Relaxed point defects in HfYbY2Se6 (R3)

Each is one defect in a periodic cell, named by the atoms that it adds and removes. Nearby atoms may have rearranged, and its site needn't be the most stable one. Unless it was free, the lattice is the bulk crystal's, which may come from another functional.

One Se vacancy (Hf7Se41Y14Yb7), relaxed in r2SCAN:
69
Lattice="3.5309 10.1929 -6.3803 -7.0619 8.1543 6.3803 10.5928 2.0386 6.3803" pbc="T T T"
Hf 3.539 10.172 -3.293
Se 2.122 4.03 -1.608
Se 2.417 8.381 -1.594
Se 5.642 10.151 -1.588
Se 2.508 12.044 -1.603
Se 9.574 12.068 -1.59
Se -0.989 14.489 -1.554
Y 3.454 14.31 -0.26
Y -0.011 8.145 -0.154
Y 7.054 8.151 -0.203
Yb 0.01 4.067 0.413
Yb 3.505 10.208 0.449
Yb 10.596 10.187 0.423
Yb 0.056 16.346 0.416
Se 4.819 12.527 1.607
Se 1.308 14.034 1.638
Se 4.353 16.337 1.584
Se 1.316 1.817 1.672
Se 4.436 4.079 1.68
Se 1.242 6.32 1.72
Se 8.351 6.359 1.667
Se -2.224 7.903 1.683
Se 4.835 7.94 1.668
Se 7.966 10.184 1.655
Se -2.237 12.444 1.669
Se 11.898 12.457 1.65
Se 8.386 14.069 1.663
Se -2.569 16.29 1.665
Se 0.902 10.088 1.759
Hf -3.545 6.067 3.077
Hf 3.512 6.136 3.099
Hf 10.594 6.123 3.08
Hf 0.006 12.196 3.089
Hf 7.042 12.245 3.064
Hf 3.542 18.377 3.101
Y 3.522 2.05 3.534
Y 7.056 8.163 3.529
Y 10.591 14.227 3.526
Y -3.524 14.273 3.526
Y 3.524 14.292 3.491
Y -0.142 8.014 3.617
Se 5.919 10.438 4.748
Se 2.383 4.316 4.777
Se 9.491 4.302 4.766
Se 5.628 6.084 4.801
Se -4.482 7.963 4.787
Se 2.45 7.976 4.79
Se 9.577 7.977 4.776
Se -1.096 10.4 4.8
Se 2.124 12.206 4.778
Se 9.167 12.15 4.768
Se -1.013 14.082 4.774
Se 6.048 14.113 4.758
Se 2.423 16.548 4.771
Se 5.672 18.278 4.763
Y 7.07 4.092 6.183
Y -3.533 10.204 6.19
Y 3.506 10.195 6.179
Y 7.102 16.305 6.185
Yb 3.488 6.118 6.815
Yb -0.006 12.236 6.813
Yb 7.057 12.217 6.793
Se -2.226 8.416 8.045
Se 4.824 8.393 8.042
Se 4.45 12.22 8.039
Se 4.87 16.089 8.031
Se 8.027 6.084 8.087
Se 1.328 10.002 8.073
Y 3.585 10.191 9.912
